Relaxed structures: R-3c InF3(10-14) on Pa-3 MgSe2(110)

3 cells of InF3(10-14) on 2 of MgSe2(110), with [3-2-1-1] along [1-10]; the film is strained by +3.5% and −3.0% in the plane and −0.9% along its normal. The learned potential PET-MAD placed the film on the substrate, for up to three pairs of terminations. DFT then relaxed up to 6 Å on each side of the interface, with the rest of the substrate held and the rest of the film rigid, and the same atoms of each slab alone.

The interface (126 F, 42 In, 32 Mg and 64 Se atoms), relaxed in r2SCAN+rVV10:
264
Lattice="0 9.1091 0 -12.8822 0 0 0 0 51.2" pbc="T T F"
Se -7.424 2.262 6.509
Se -0.983 2.262 6.509
Se -7.16 5.902 7.447
Se -0.719 5.902 7.447
Se -12.087 7.771 7.512
Se -5.646 7.771 7.512
Mg -9.636 2.304 7.853
Mg -3.195 2.304 7.853
Mg -9.578 6.923 7.93
Mg -3.137 6.923 7.93
Se -12.311 2.331 8.334
Se -5.87 2.331 8.334
Se -8.915 0.098 8.92
Se -2.474 0.098 8.92
Mg -6.485 4.597 9.718
Mg -0.044 4.597 9.718
Mg -12.771 9.101 9.763
Mg -6.33 9.101 9.763
Se -10.416 5.49 9.886
Se -3.975 5.49 9.886
Se -8.966 3.616 9.96
Se -2.524 3.616 9.96
Se -10.329 9.108 10.859
Se -3.888 9.108 10.859
Se -7.114 6.844 11.125
Se -0.673 6.844 11.125
Se -7.127 1.307 12.117
Se -0.686 1.307 12.117
Mg -9.662 2.277 12.117
Mg -3.22 2.277 12.117
Se -12.196 3.248 12.117
Se -5.755 3.248 12.117
Mg -9.662 6.832 12.117
Mg -3.22 6.832 12.117
Se -12.196 6.832 13.088
Se -5.755 6.832 13.088
Se -8.976 4.554 13.424
Se -2.534 4.554 13.424
Mg -6.441 0 14.395
Mg 0 0 14.395
Se -10.348 0.97 14.395
Se -3.907 0.97 14.395
Mg -6.441 4.554 14.395
Mg 0 4.554 14.395
Se -8.976 8.139 14.395
Se -2.534 8.139 14.395
Se -10.348 4.554 15.365
Se -3.907 4.554 15.365
Se -7.127 2.277 15.702
Se -0.686 2.277 15.702
Mg -9.662 2.277 16.672
Mg -3.22 2.277 16.672
Se -7.127 5.862 16.672
Se -0.686 5.862 16.672
Mg -9.662 6.832 16.672
Mg -3.22 6.832 16.672
Se -12.196 7.802 16.672
Se -5.755 7.802 16.672
Se -12.196 2.277 17.642
Se -5.755 2.277 17.642
Se -8.976 0 17.979
Se -2.534 0 17.979
Mg -6.433 0.001 18.95
Se -8.988 3.584 18.9
Se -2.526 3.584 18.923
Se -10.382 5.503 18.887
Se -3.902 5.513 18.933
Mg -12.872 9.079 18.924
Mg -6.434 4.532 18.957
Mg -0.025 4.576 18.959
Se -3.886 9.027 19.948
Se -10.333 9.107 19.95
Se -7.121 6.829 20.201
Se -0.707 6.85 20.31
Se -0.775 1.325 21.121
Mg -3.33 2.28 21.11
Mg -9.71 6.729 21.137
Se -7.13 1.297 21.188
Mg -9.632 2.388 21.186
Se -5.784 3.243 21.209
Mg -3.243 6.68 21.236
Se -12.274 3.26 21.277
Se -5.75 6.745 22.127
Se -12.189 6.877 22.238
Se -8.862 4.606 22.446
Se -2.608 4.333 22.724
Mg -6.25 9.019 23.323
Mg -0.148 0.201 23.356
Se -8.927 8.285 23.499
Se -10.316 1.102 23.645
Se -2.499 7.769 23.667
Mg -0.089 3.943 23.782
Se -3.639 0.742 23.916
Se -10.494 4.928 24.101
Se -4.428 3.915 24.231
F -0.093 2.086 24.406
F -6.559 1.276 24.623
F -5.881 7.738 24.891
F -0.467 5.293 25.083
F -0.107 8.794 25.248
Mg -6.207 5.817 25.285
F -7.122 4.058 25.511
F -8.03 6.227 25.812
In -1.214 7.033 25.964
In -11.513 1.042 26.086
In -9.152 4.205 26.115
In -8.791 8.126 26.064
In -5.249 0.682 26.167
F -10.886 8.091 26.248
F -10.982 2.981 26.418
In -3.239 3.791 26.491
F -2.756 5.846 26.621
F -3.499 1.744 26.808
F -7.085 9.01 26.805
F -5.41 6.025 26.994
F -1.292 3.473 27.13
F -9.576 0.811 27.204
F -1.919 8.57 27.171
F -5.979 2.348 27.282
F -10.3 5.564 27.263
F -0.089 6.479 27.642
F -12.605 1.258 27.831
F -8.651 3.291 27.874
F -4.601 8.717 27.865
F -8.711 7.454 28.046
F -4.022 4.134 28.341
In -6.997 2.846 29.031
In -0.62 2.797 28.998
F -11.835 3.969 28.97
In -4.939 5.901 29.004
In -11.403 5.991 28.96
In -2.84 8.877 29.004
F -6.734 4.878 29.094
F -11.137 8.044 29.139
F -2.379 1.76 29.153
F -3.122 6.84 29.164
In -9.325 9.045 29.166
F -7.512 0.877 29.258
F -10.297 1.562 29.931
F -5.227 2.422 29.986
F -1.575 4.376 29.989
F -9.66 5.55 30.031
F -5.92 7.45 29.973
F -1.018 8.531 29.986
F -3.775 0.086 30.839
F -0.059 2.029 30.84
F -8.069 3.122 30.839
F -4.354 5.065 30.84
F -12.363 6.158 30.839
F -8.648 8.102 30.84
F -6.484 0.668 31.823
In -11.139 1.68 31.818
In -4.699 1.678 31.819
F -2.917 2.693 31.816
F -10.778 3.704 31.823
In -8.993 4.714 31.819
In -2.551 4.716 31.818
F -7.211 5.73 31.816
F -2.19 6.74 31.823
In -6.845 7.753 31.818
In -0.405 7.751 31.819
F -11.505 8.766 31.816
F -1.338 0.234 32.793
F -9.339 1.33 32.799
F -5.632 3.271 32.793
F -0.751 4.366 32.799
F -9.926 6.307 32.793
F -5.045 7.403 32.799
F -4.092 0.881 33.648
F -12.101 1.974 33.648
F -8.386 3.918 33.648
F -3.513 5.011 33.648
F -12.68 6.954 33.648
F -7.807 8.047 33.648
In -8.731 0.53 34.628
In -2.289 0.532 34.626
F -6.949 1.546 34.625
F -1.928 2.556 34.631
In -6.583 3.569 34.626
In -0.143 3.567 34.628
F -11.243 4.582 34.625
F -6.222 5.593 34.631
In -10.877 6.605 34.626
In -4.437 6.603 34.628
F -2.655 7.618 34.625
F -10.516 8.629 34.631
F -0.489 0.182 35.607
F -9.664 2.123 35.601
F -4.783 3.219 35.607
F -1.075 5.159 35.601
F -9.077 6.255 35.607
F -5.37 8.196 35.601
F -3.251 0.827 36.456
F -12.418 2.77 36.457
F -7.545 3.863 36.456
F -3.829 5.807 36.457
F -11.839 6.9 36.456
F -8.123 8.843 36.457
F -10.981 0.398 37.433
F -5.96 1.409 37.44
In -10.615 2.421 37.435
In -4.175 2.419 37.436
F -2.393 3.435 37.433
F -10.254 4.445 37.44
In -8.469 5.456 37.436
In -2.027 5.457 37.435
F -6.687 6.471 37.433
F -1.666 7.482 37.44
In -12.763 8.492 37.436
In -6.321 8.494 37.435
F -0.813 0.976 38.41
F -8.815 2.071 38.416
F -5.107 4.012 38.41
F -0.227 5.108 38.416
F -9.402 7.048 38.41
F -4.521 8.144 38.416
F -3.64 1.635 39.295
F -11.567 2.729 39.274
F -7.934 4.671 39.295
F -2.978 5.766 39.274
F -12.228 7.707 39.295
F -7.273 8.802 39.274
F -10.019 0.221 40.092
F -1.431 3.257 40.092
F -5.725 6.293 40.092
In -1.819 1.246 40.191
F -6.44 2.261 40.219
In -6.113 4.282 40.191
F -10.734 5.298 40.219
In -10.407 7.318 40.191
F -2.146 8.334 40.219
In -8.24 1.251 40.262
In -12.534 4.288 40.262
In -3.946 7.324 40.262
F -0.023 0.945 41.208
F -4.317 3.981 41.208
F -8.611 7.018 41.208
F -9.129 2.774 41.354
F -0.541 5.811 41.354
F -4.835 8.847 41.354
F -7.5 0.495 42.078
F -2.717 1.405 42.081
F -11.794 3.531 42.078
F -7.011 4.441 42.081
F -3.206 6.568 42.078
F -11.305 7.477 42.081
F -10.263 0.735 42.648
F -1.675 3.771 42.648
F -5.969 6.808 42.648
In -12.201 0.041 42.907
In -3.613 3.077 42.907
In -7.907 6.114 42.907
In -10.229 2.809 43.177
In -1.641 5.845 43.177
In -5.935 8.882 43.177
F -5.235 1.923 43.292
F -9.529 4.959 43.292
F -0.941 7.995 43.292
F -12.064 1.7 44.081
F -3.476 4.736 44.081
F -7.77 7.772 44.081
F -9.05 2.582 44.694
F -0.462 5.619 44.694
F -4.756 8.655 44.694

The strained slab of R-3c InF3(10-14) alone (126 F and 42 In atoms), relaxed in r2SCAN+rVV10:
168
Lattice="0 9.1091 0 -12.8822 0 0 0 0 33.6" pbc="T T F"
F -12.794 1.438 6.751
F -4.207 4.474 6.752
F -8.505 7.51 6.752
F -9.772 2.307 7.369
F -1.184 5.343 7.369
F -5.481 8.379 7.37
F -3.726 2.106 8.153
F -8.017 5.141 8.153
F -12.312 8.178 8.152
In -11.605 1.205 8.256
In -3.017 4.24 8.257
In -7.314 7.277 8.256
In -5.349 0.945 8.511
In -9.642 3.982 8.51
In -1.053 7.018 8.51
F -7.281 0.245 8.794
F -11.574 3.283 8.791
F -2.986 6.318 8.792
F -6.234 2.621 9.338
F -10.527 5.657 9.338
F -1.938 8.694 9.338
F -10.033 0.493 9.358
F -1.445 3.528 9.358
F -5.743 6.565 9.358
F -12.698 1.245 10.079
F -4.11 4.282 10.08
F -8.404 7.318 10.08
F -4.626 0.064 10.215
F -8.919 3.1 10.214
F -0.331 6.137 10.215
F -2.495 1.768 11.23
In -7.125 2.788 11.226
In -0.694 2.777 11.159
F -6.79 4.805 11.229
In -11.419 5.824 11.226
In -4.988 5.814 11.159
F -11.083 7.84 11.231
In -9.281 8.85 11.159
In -2.831 8.86 11.225
F -7.508 0.778 11.345
F -11.803 3.814 11.345
F -3.215 6.85 11.344
F -5.309 2.406 12.144
F -9.603 5.442 12.144
F -1.015 8.478 12.144
F -10.243 1.3 12.16
F -1.656 4.336 12.16
F -5.95 7.373 12.16
F -3.837 0.017 13.009
F -0.122 1.961 13.009
F -8.131 3.054 13.009
F -4.416 4.997 13.009
F -12.425 6.09 13.009
F -8.71 8.034 13.009
F -6.547 0.599 13.992
In -11.202 1.611 13.987
In -4.761 1.61 13.989
F -2.98 2.625 13.986
F -10.841 3.636 13.992
In -9.056 4.646 13.989
In -2.613 4.648 13.987
F -7.274 5.661 13.986
F -2.252 6.672 13.992
In -6.908 7.684 13.987
In -0.467 7.682 13.989
F -11.568 8.698 13.986
F -1.4 0.166 14.962
F -9.402 1.262 14.968
F -5.694 3.202 14.962
F -0.813 4.298 14.968
F -9.988 6.239 14.962
F -5.107 7.335 14.968
F -4.154 0.813 15.818
F -12.163 1.906 15.817
F -8.448 3.85 15.818
F -3.575 4.943 15.817
F -12.742 6.886 15.818
F -7.869 7.979 15.817
In -8.793 0.462 16.797
In -2.351 0.464 16.796
F -7.012 1.477 16.794
F -1.99 2.488 16.801
In -6.645 3.5 16.796
In -0.205 3.498 16.797
F -11.306 4.514 16.794
F -6.284 5.524 16.801
In -10.939 6.537 16.796
In -4.499 6.535 16.797
F -2.717 7.55 16.794
F -10.579 8.561 16.801
F -0.551 0.114 17.777
F -9.726 2.055 17.771
F -4.845 3.151 17.777
F -1.138 5.091 17.771
F -9.139 6.187 17.777
F -5.432 8.127 17.771
F -3.313 0.759 18.626
F -12.48 2.702 18.626
F -7.607 3.795 18.626
F -3.892 5.738 18.626
F -11.901 6.831 18.626
F -8.186 8.775 18.626
F -11.044 0.33 19.603
F -6.022 1.341 19.609
In -10.677 2.353 19.604
In -4.237 2.351 19.606
F -2.455 3.366 19.603
F -10.316 4.377 19.609
In -8.531 5.387 19.606
In -2.089 5.389 19.604
F -6.75 6.403 19.603
F -1.728 7.413 19.609
In -12.825 8.424 19.606
In -6.383 8.426 19.604
F -0.876 0.907 20.579
F -8.877 2.003 20.585
F -5.17 3.943 20.579
F -0.289 5.039 20.585
F -9.464 6.98 20.579
F -4.583 8.076 20.585
F -11.629 2.661 21.443
F -3.041 5.697 21.443
F -7.335 8.733 21.443
F -3.703 1.566 21.464
F -7.997 4.603 21.464
F -12.291 7.639 21.464
F -10.081 0.152 22.262
F -1.493 3.189 22.262
F -5.787 6.225 22.262
In -8.303 1.183 22.432
In -1.881 1.177 22.361
F -6.502 2.193 22.388
In -12.597 4.219 22.432
In -6.175 4.214 22.361
F -10.796 5.229 22.388
In -10.469 7.25 22.361
In -4.009 7.256 22.432
F -2.208 8.266 22.388
F -0.085 0.877 23.377
F -4.379 3.913 23.377
F -8.673 6.949 23.377
F -9.191 2.706 23.524
F -0.603 5.742 23.524
F -4.897 8.779 23.524
F -7.563 0.427 24.247
F -11.857 3.463 24.247
F -3.269 6.499 24.247
F -2.779 1.336 24.251
F -7.073 4.373 24.251
F -11.367 7.409 24.251
F -10.325 0.667 24.818
F -1.737 3.703 24.818
F -6.031 6.739 24.818
In -3.676 3.009 25.077
In -7.97 6.045 25.077
In -12.264 9.082 25.077
In -10.291 2.741 25.346
In -1.703 5.777 25.346
In -5.997 8.814 25.346
F -5.298 1.854 25.462
F -9.592 4.891 25.462
F -1.004 7.927 25.462
F -12.126 1.631 26.25
F -3.538 4.668 26.25
F -7.832 7.704 26.25
F -9.112 2.514 26.863
F -0.524 5.55 26.863
F -4.818 8.587 26.863
